Relaxed surfaces of SrPtP2O8 (C2/m)

Miller indices refer to the conventional cell with roughly a = 8.1 Å, b = 5.2 Å, c = 7.6 Å, beta = 93.0°. A slab's termination, or an adsorbate's site, needn't be the most stable one. Unless it was free, the lattice is the bulk crystal's, which may come from another functional.

A (001) slab (48 O, 12 P, 6 Pt and 6 Sr atoms), relaxed in r2SCAN+rVV10 with the first 30 atoms held:
72
Lattice="5.1843 0 0 0 7.8143 0 0 0 37.5945" pbc="T T F"
O 2.592 2.024 14.321
O 0 5.931 14.321
Sr 0 0.575 15.098
Sr 2.592 4.482 15.098
O 0 3.032 15.876
O 2.592 6.939 15.876
P 0 3.665 17.242
P 2.592 7.572 17.242
O 1.324 0.681 17.305
O 3.861 0.681 17.305
O 1.269 4.588 17.305
O 3.916 4.588 17.305
O 0 2.813 18.508
O 2.592 6.72 18.508
Pt 0 0.862 18.797
Pt 2.592 4.769 18.797
O 2.592 2.819 19.086
O 0 6.726 19.086
O 1.324 1.044 20.289
O 3.861 1.044 20.289
O 1.269 4.951 20.289
O 3.916 4.951 20.289
P 2.592 1.966 20.352
P 0 5.873 20.352
O 2.592 2.599 21.719
O 0 6.506 21.719
Sr 0 1.149 22.496
Sr 2.592 5.057 22.496
O 0 3.607 23.274
O 2.592 7.514 23.274
Sr 0 7.801 8.024
O 2.592 6.793 8.306
O 0 2.262 8.528
P 0 3.062 9.82
O 1.261 3.98 9.834
O 3.923 3.98 9.834
P 2.592 7.091 9.803
O 1.325 0.173 9.986
O 3.859 0.173 9.986
O 2.592 6.082 10.913
O 0 2.274 11.15
Pt 2.592 4.159 11.314
Pt 0 0.326 11.464
O 2.592 2.228 11.686
O 0 6.184 11.698
O 1.278 4.392 12.849
O 3.906 4.392 12.849
O 1.334 0.46 12.92
O 3.85 0.46 12.92
P 0 5.294 12.945
P 2.592 1.399 12.961
P 2.592 0.337 24.65
P 0 4.232 24.634
O 1.314 1.24 24.745
O 3.87 1.24 24.745
O 1.258 5.172 24.675
O 3.927 5.172 24.675
O 0 3.404 25.908
O 2.592 7.262 25.897
Pt 2.592 5.305 26.131
Pt 0 1.472 26.281
O 2.592 3.358 26.445
O 0 7.364 26.681
O 1.267 5.459 27.609
O 3.918 5.459 27.609
O 1.331 1.651 27.761
O 3.853 1.651 27.761
P 2.592 2.57 27.774
P 0 6.354 27.792
O 2.592 3.37 29.066
O 0 6.652 29.289
Sr 2.592 5.644 29.57

A (11-2) slab (48 O, 12 P, 6 Pt and 6 Sr atoms), relaxed in r2SCAN+rVV10 with the first 26 atoms held:
72
Lattice="4.6888 0 0 -1.5222 11.1352 0 0 0 32.5239" pbc="T T F"
O -0.225 2.73 13.343
O 2.048 0.499 13.44
O 1.003 5.476 13.871
O 1.781 7.798 14.327
O 2.523 10.537 14.378
P 1.053 10.987 14.694
Sr 1.823 3.229 14.827
Pt 3.406 8.796 14.827
P 1.07 6.605 14.959
O -0.4 7.056 15.276
O 0.343 9.794 15.327
O 2.643 0.982 15.782
O 1.598 5.958 16.213
O 3.871 3.728 16.311
O 2.826 8.704 16.741
O 1.179 2.63 17.248
O -1.085 11.027 17.197
P -0.291 3.081 17.565
Pt 2.062 0.89 17.697
Sr 3.646 6.457 17.697
P 2.893 9.834 17.83
O 1.423 10.284 18.146
O 3.688 1.888 18.197
O -0.223 4.21 18.653
O 3.42 9.187 19.083
O 1.005 6.956 19.181
O 1.435 5.567 7.868
O 0.453 9.988 8.311
O 3.361 4.025 8.445
O 2.718 1.253 8.481
P 1.977 4.622 8.892
Pt 4.224 2.356 9.057
Sr 1.352 7.887 9.13
P 1.966 0.071 9.201
O 0.473 0.578 9.396
O 1.184 3.429 9.426
O 2.298 5.587 10.118
O 3.41 8.325 10.541
O 0.958 10.897 10.604
O 3.943 2.243 11.006
O -0.022 4.586 11.471
O 0.729 7.299 11.514
P -0.75 7.731 11.83
Sr -1.468 11.124 11.89
Pt 1.617 5.556 11.967
P 3.959 3.401 12.093
O 2.477 3.808 12.384
O 3.238 6.546 12.484
O -0.71 8.878 12.893
O 1.489 0.808 19.631
O 2.23 3.14 20.04
O 2.991 5.878 20.14
P 1.509 6.285 20.43
Pt 3.851 4.13 20.557
Sr 0.725 9.697 20.634
P 1.53 1.955 20.694
O 0.051 2.387 21.01
O 0.801 5.1 21.052
O 1.525 7.443 21.518
O 2.988 9.924 21.92
O 2.058 1.361 21.983
O 3.171 4.099 22.406
O -0.404 6.257 23.098
O 0.307 9.108 23.128
P -1.186 9.615 23.323
Sr 4.116 1.799 23.394
Pt 1.244 7.33 23.466
P 3.492 5.064 23.632
O 2.75 8.433 24.043
O 2.108 5.661 24.079
O -1.196 10.833 24.213
O 4.034 4.119 24.656

A (101) slab (48 O, 12 P, 6 Pt and 6 Sr atoms), relaxed in r2SCAN+rVV10 with the first 32 atoms held:
72
Lattice="5.1843 0 0 0 11.1852 0 0 0 30.4761" pbc="T T F"
O 2.592 0.037 12.404
O 2.592 6.328 12.439
O 1.324 9.11 12.361
O 3.861 9.11 12.361
O 0 1.821 12.903
O 1.269 3.933 12.947
O 3.916 3.933 12.947
O 0 6.715 12.869
P 0 3.2 13.51
Pt 2.592 5.056 13.946
Sr 0 10.649 13.946
P 0 6.913 14.382
O 1.269 6.179 14.945
O 3.916 6.179 14.945
O 0 3.397 15.023
O 0 8.291 14.988
O 1.324 1.003 15.531
O 3.861 1.003 15.531
O 2.592 3.785 15.453
O 2.592 10.076 15.488
P 2.592 0.269 16.094
Pt 0 2.126 16.53
Sr 2.592 7.718 16.53
P 2.592 3.982 16.966
O 1.324 3.249 17.529
O 3.861 3.249 17.529
O 2.592 0.467 17.608
O 2.592 5.361 17.573
O 0 0.854 18.037
O 0 7.145 18.072
O 1.269 9.258 18.116
O 3.916 9.258 18.116
O 1.25 9.774 7.783
O 3.934 9.774 7.783
O 0 2.461 7.873
O 0 7.561 7.96
P 0 9.001 8.354
Pt 2.592 10.873 8.732
Sr 0 5.109 8.986
P 0 1.836 9.232
O 1.274 0.966 9.601
O 3.91 0.966 9.601
O 0 9.296 9.885
O 2.592 4.782 10.249
O 0 2.937 10.312
O 2.592 9.681 10.272
O 1.314 6.853 10.374
O 3.871 6.853 10.374
P 2.592 6.143 10.928
Sr 2.592 2.355 11.358
Pt 0 7.993 11.355
P 2.592 9.851 11.812
P 0 8.516 18.664
Sr 0 4.827 19.118
Pt 2.592 10.375 19.121
P 0 1.039 19.548
O 1.278 0.329 20.102
O 3.906 0.329 20.102
O 0 2.4 20.227
O 2.592 4.245 20.164
O 0 8.686 20.204
O 2.592 9.071 20.591
O 1.318 6.216 20.875
O 3.866 6.216 20.875
P 2.592 5.346 21.244
Sr 2.592 2.073 21.49
Pt 0 7.494 21.744
P 2.592 9.366 22.122
O 2.592 10.806 22.516
O 2.592 4.721 22.603
O 1.342 8.594 22.693
O 3.843 8.594 22.693

A (111) slab (48 O, 12 P, 6 Pt and 6 Sr atoms), relaxed in r2SCAN+rVV10 with the first 26 atoms held:
72
Lattice="9.0299 0 0 2.3903 9.0678 0 0 0 26.3808" pbc="T T F"
Pt 1.685 2.767 11.36
Pt 2.88 7.301 11.36
O 9.022 3.814 11.587
O 10.218 8.348 11.587
O 0.954 1.279 12.427
O 2.149 5.813 12.427
O 6.715 3.807 12.452
O 7.91 8.341 12.452
P 8.149 3.974 12.882
P 9.344 8.508 12.882
O 2.618 3.435 13.002
O 3.813 7.969 13.002
Sr 4.858 2.179 13.19
Sr 6.054 6.712 13.19
O 7.099 0.922 13.379
O 8.294 5.456 13.379
P 1.568 0.383 13.499
P 2.763 4.917 13.499
O 3.002 0.55 13.929
O 4.197 5.084 13.929
O 8.763 3.078 13.953
O 9.958 7.612 13.953
O 0.694 0.543 14.793
O 1.889 5.077 14.793
Pt 8.032 1.59 15.021
Pt 9.227 6.124 15.021
O 2.506 4.898 7.822
O 1.223 0.514 7.911
Pt 5.34 8.973 8.519
O 3.608 1.828 8.62
O 5.404 7.066 8.573
O 7.953 0.481 8.96
P 1.847 5.098 9.135
O 9.347 5.08 9.088
O 5.244 4.71 9.201
P 0.372 0.669 9.251
Sr 7.437 3.573 9.644
O 2.152 6.596 9.653
Sr 8.848 7.524 9.659
O 6.956 9.033 9.72
O 0.637 2.125 9.752
P 5.527 6.044 9.797
P 4.337 1.514 9.963
O 2.471 4.181 10.247
O 3.485 8.806 10.262
O 5.625 2.126 10.373
O 6.938 6.127 10.374
O 4.642 6.433 11.039
O 3.345 1.662 11.167
O 7.567 7.229 15.214
O 6.27 2.458 15.342
O 3.973 2.764 16.007
O 5.287 6.765 16.007
O 7.427 0.085 16.118
O 8.441 4.71 16.133
P 6.575 7.377 16.418
P 5.385 2.847 16.584
O 10.275 6.766 16.629
Sr 2.064 1.367 16.722
O 8.76 2.295 16.728
Sr 3.475 5.318 16.736
O 6.346 8.926 16.661
P 10.54 8.222 17.129
P 9.065 3.793 17.246
O 5.668 4.181 17.18
O 1.565 3.811 17.292
O 2.959 8.41 17.421
O 5.508 1.825 17.808
O 7.304 7.063 17.761
Pt 7.962 8.986 17.862
O 9.689 8.377 18.47
O 8.406 3.993 18.559

A (510) slab (56 O, 14 P, 7 Pt and 7 Sr atoms), relaxed in r2SCAN+rVV10:
84
Lattice="7.4204 0 0 0.3026 13.5334 0 0 0 25.7445" pbc="T T F"
O 5.71 10.318 6.899
O 4.479 12.726 7.128
O 6.234 0.673 7.524
Pt 4.175 10.883 7.639
P 4.843 0.348 7.927
O 3.71 8.952 7.928
O 3.78 1.507 7.978
O 4.206 4.329 8.565
Sr 7.481 10.28 8.581
O 2.466 11.361 8.646
P 3.021 8.381 9.169
O 1.544 8.552 9.175
O 3.508 6.949 9.434
O 5.182 13.528 9.484
O 6.653 4.135 9.563
O 1.931 0.111 9.665
P 5.134 4.083 9.67
Sr 7.165 1.565 9.916
Pt 3.496 1.34 9.964
P 2.22 12.128 9.997
O 1.992 2.635 10.342
O 4.957 2.602 10.311
O 3.648 9.257 10.405
O 6.236 9.423 10.475
O 0.814 11.788 10.454
O 4.926 5.071 10.93
O 2.01 5.046 10.993
O 3.373 11.803 10.952
P 4.983 9.069 11.208
Pt 3.471 6.326 11.344
Sr 7.151 6.019 11.424
P 1.881 3.588 11.563
O 5.024 7.594 11.667
O 1.869 7.532 11.805
O 3.487 0.813 11.883
O 0.474 3.489 12.114
O 6.138 0.635 12.161
O 4.879 10.014 12.439
O 3.046 3.314 12.509
O 1.9 10.008 12.53
P 4.739 0.539 12.724
Pt 3.408 11.291 12.872
Sr 7.118 11.291 12.872
P 1.774 8.51 13.021
O 3.467 5.734 13.236
O 4.915 12.574 13.214
O 1.936 12.568 13.305
O 6.038 5.56 13.631
O 0.375 8.413 13.584
O 4.644 1.516 13.94
O 3.025 8.235 13.862
O 1.488 1.455 14.078
P 4.631 5.46 14.182
Sr 6.782 3.03 14.32
Pt 3.041 2.723 14.4
P 1.832 13.513 14.536
O 1.586 3.978 14.814
O 4.502 4.002 14.752
O 3.442 10.779 14.792
O 6.002 10.794 15.29
O 0.579 13.159 15.27
O 3.167 13.325 15.34
O 1.555 6.446 15.433
O 4.521 6.414 15.403
P 4.595 10.454 15.748
Sr 6.768 7.484 15.829
Pt 3.017 7.709 15.781
P 1.378 4.966 16.074
O 4.581 8.937 16.08
O 7.28 4.914 16.182
O 3.005 2.099 16.311
O 1.633 9.053 16.26
O 4.968 0.497 16.569
P 3.492 0.668 16.576
O 4.349 11.221 17.099
O 2.307 4.72 17.179
Sr 6.755 12.302 17.163
O 2.802 0.097 17.817
O 2.732 7.541 17.766
P 1.67 8.7 17.817
Pt 2.64 11.699 18.106
O 0.278 8.375 18.221
O 2.336 9.856 18.616
O 1.105 12.264 18.845

A (314) slab (64 O, 16 P, 8 Pt and 8 Sr atoms), relaxed in r2SCAN+rVV10 with the first 44 atoms held:
96
Lattice="8.7028 0 0 0.8661 12.2977 0 0 0 28.2432" pbc="T T F"
O 4.448 4.365 11.901
P 8.135 2.353 11.97
Pt 1.253 5.006 12.021
O 4.621 7.418 11.97
Sr 1.686 11.155 12.021
O 6.588 2.595 12.073
O 6.761 5.647 12.142
P 3.074 7.66 12.073
O 8.42 1.079 12.721
O 6.987 8.368 12.685
O 7.422 10.793 12.721
O 8.855 3.505 12.758
O 9.08 6.225 13.301
Sr 5.453 0.717 13.422
P 4.065 4.213 13.37
Pt 5.886 6.866 13.422
O 9.254 9.277 13.37
O 2.517 4.454 13.473
O 2.691 7.507 13.542
P 7.706 9.519 13.473
O 2.486 0.354 14.122
O 4.349 2.939 14.122
O 2.916 10.227 14.085
O 4.784 5.364 14.158
O 5.01 8.084 14.701
Sr 1.382 2.576 14.822
P 8.698 6.072 14.77
Pt 1.815 8.725 14.822
O 5.183 11.137 14.77
O 7.15 6.313 14.873
O 7.323 9.366 14.942
P 3.636 11.378 14.873
O 7.118 2.213 15.522
O 8.982 4.798 15.522
O 7.549 12.086 15.485
O 0.714 7.223 15.558
O 0.94 9.943 16.101
O 0.247 0.698 16.17
Sr 6.015 4.435 16.222
P 4.627 7.931 16.17
Pt 6.448 10.584 16.222
P 7.402 0.939 16.274
O 3.08 8.172 16.273
O 3.253 11.225 16.343
O 0.919 9.894 8.171
O 1.721 2.991 8.562
O 2.268 5.452 8.71
O 2.984 0.56 8.971
O 7.491 11.154 8.97
O 4.052 3.662 9.147
P 8.9 10.677 9.242
P 2.552 4.118 9.29
Pt 1.124 1.367 9.434
Sr 1.099 7.677 9.402
O 1.127 11.87 9.829
O 6.37 4.767 9.879
O 7.031 7.197 10.004
O 8.345 2.339 10.419
P 3.432 0.459 10.453
Sr 6.295 9.57 10.546
O 8.832 9.748 10.504
Pt 5.346 3.231 10.578
O 8.7 5.521 10.568
P 7.164 5.855 10.674
O 2.186 3.826 10.773
O 4.543 1.41 10.971
O 4.611 11.404 11.012
O 2.054 0.976 11.108
O 2.347 6.498 11.304
O 2.755 8.9 11.289
O 5.354 9.092 16.939
O 4.946 6.69 16.955
O 4.781 2.316 17.135
O 3.089 4.186 17.232
O 2.291 1.882 17.272
O 5.515 11.765 17.47
P 9.239 9.735 17.569
Pt 1.489 0.062 17.666
O 7.572 5.843 17.739
Sr 1.406 6.021 17.697
O 7.704 10.07 17.675
O 7.192 0.954 17.824
P 3.403 2.834 17.79
O 0.67 8.394 18.239
O 6.574 3.72 18.414
O 1.331 10.824 18.364
Pt 5.711 1.926 18.809
Sr 6.602 7.913 18.841
P 7.504 4.913 19.001
P 5.148 11.472 18.954
O 3.648 11.929 19.096
O 3.851 2.733 19.272
O 8.913 4.437 19.273
O 5.433 10.139 19.533
O 5.114 0.302 19.681
O 6.782 5.696 20.073

A (314) slab (96 O, 24 P, 12 Pt and 12 Sr atoms), relaxed in r2SCAN+rVV10 with the first 44 atoms held:
144
Lattice="8.7028 0 0 0.8661 12.2977 0 0 0 33.844" pbc="T T F"
O 5.01 8.084 14.701
Sr 1.382 2.576 14.822
P 8.698 6.072 14.77
Pt 1.815 8.725 14.822
O 5.183 11.137 14.77
O 7.15 6.313 14.873
O 7.323 9.366 14.942
P 3.636 11.378 14.873
O 7.118 2.213 15.522
O 8.982 4.798 15.522
O 7.549 12.086 15.485
O 0.714 7.223 15.558
O 0.94 9.943 16.101
O 0.247 0.698 16.17
Sr 6.015 4.435 16.222
P 4.627 7.931 16.17
Pt 6.448 10.584 16.222
P 7.402 0.939 16.274
O 3.08 8.172 16.273
O 3.253 11.225 16.343
O 2.612 1.647 16.885
O 3.048 4.073 16.922
O 4.911 6.657 16.922
O 5.347 9.082 16.959
O 5.572 11.802 17.501
Pt 1.511 0.146 17.622
O 4.879 2.557 17.571
Sr 1.944 6.294 17.622
P 9.26 9.79 17.57
O 7.019 0.787 17.743
P 3.332 2.799 17.674
O 7.712 10.032 17.674
O 7.245 3.507 18.286
O 7.68 5.932 18.322
O 0.841 8.516 18.322
O 1.276 10.941 18.359
O 0.636 1.364 18.902
Pt 6.144 2.005 19.022
O 0.809 4.417 18.971
Sr 6.577 8.154 19.022
P 5.189 11.649 18.971
O 2.949 2.646 19.143
P 7.964 4.658 19.074
O 3.642 11.891 19.074
O 0.873 9.824 8.17
O 1.653 2.969 8.491
O 2.172 5.452 8.624
O 3.02 0.57 8.978
O 3.993 3.693 9.015
O 7.563 11.231 9.025
P 2.483 4.114 9.182
P 8.941 10.657 9.258
Pt 1.133 1.306 9.372
Sr 1.064 7.654 9.376
O 6.269 4.923 9.787
O 1.294 11.761 9.8
O 7.127 7.262 9.991
O 8.226 2.203 10.2
Pt 5.298 3.336 10.446
P 3.446 0.52 10.469
O 8.661 5.419 10.513
Sr 6.321 9.64 10.543
O 8.846 9.742 10.531
P 7.164 5.897 10.627
O 2.187 3.835 10.684
O 4.529 1.529 10.938
O 2.032 0.989 11.088
O 4.695 11.5 11.066
O 2.308 6.536 11.316
O 2.78 8.928 11.326
P 8.038 2.301 11.743
O 4.445 4.424 11.799
O 6.592 2.855 11.91
O 4.631 7.422 11.95
Pt 1.253 4.968 11.963
O 6.783 5.711 12.102
P 3.088 7.67 12.082
Sr 1.638 11.114 12.098
O 8.112 1.001 12.514
O 0.306 3.271 12.503
O 6.97 8.382 12.687
O 7.388 10.794 12.762
Sr 5.588 0.741 13.335
P 4.087 4.186 13.296
O 9.08 6.168 13.302
O 2.552 4.435 13.404
Pt 5.887 6.877 13.399
O 9.24 9.255 13.385
P 7.7 9.509 13.484
O 2.713 7.509 13.56
O 4.382 2.87 13.953
O 2.455 0.347 14.117
O 4.822 5.31 14.09
O 2.932 10.213 14.095
O 5.027 0.517 19.749
O 5.504 10.383 19.727
O 3.137 5.42 19.754
O 3.577 7.859 19.891
O 5.246 3.22 20.284
P 0.259 1.221 20.36
Pt 2.072 3.853 20.445
O 5.407 6.294 20.44
O 7.421 1.474 20.459
O 7.582 4.562 20.542
P 3.872 6.543 20.547
Sr 2.371 9.988 20.509
O 1.437 12.234 21.082
O 0.989 2.348 21.157
O 7.653 7.459 21.341
O 8.549 9.729 21.33
O 1.176 5.018 21.742
Sr 7.187 11.914 21.746
P 4.871 3.06 21.762
O 3.328 3.307 21.894
Pt 6.706 5.761 21.881
O 1.367 7.875 21.934
O 3.514 6.306 22.045
P 8.624 8.429 22.101
O 5.179 1.801 22.518
O 5.651 4.194 22.528
O 5.927 9.741 22.756
O 4.13 11.527 22.778
O 3.43 9.201 22.906
P 0.795 4.833 23.217
O 5.772 6.894 23.16
O 7.816 0.988 23.313
Sr 1.638 1.089 23.301
O 8.001 5.31 23.331
Pt 2.661 7.393 23.398
P 4.513 10.209 23.375
O 8.436 8.526 23.644
O 0.832 3.467 23.853
O 7.531 11.266 24.044
O 1.69 5.807 24.057
Sr 6.895 3.076 24.468
Pt 6.826 9.424 24.472
P 7.721 0.073 24.586
P 5.476 6.615 24.662
O 3.966 7.037 24.829
O 1.262 11.796 24.819
O 4.939 10.159 24.866
O 5.786 5.278 25.22
O 6.306 7.76 25.353
O 7.086 0.906 25.674
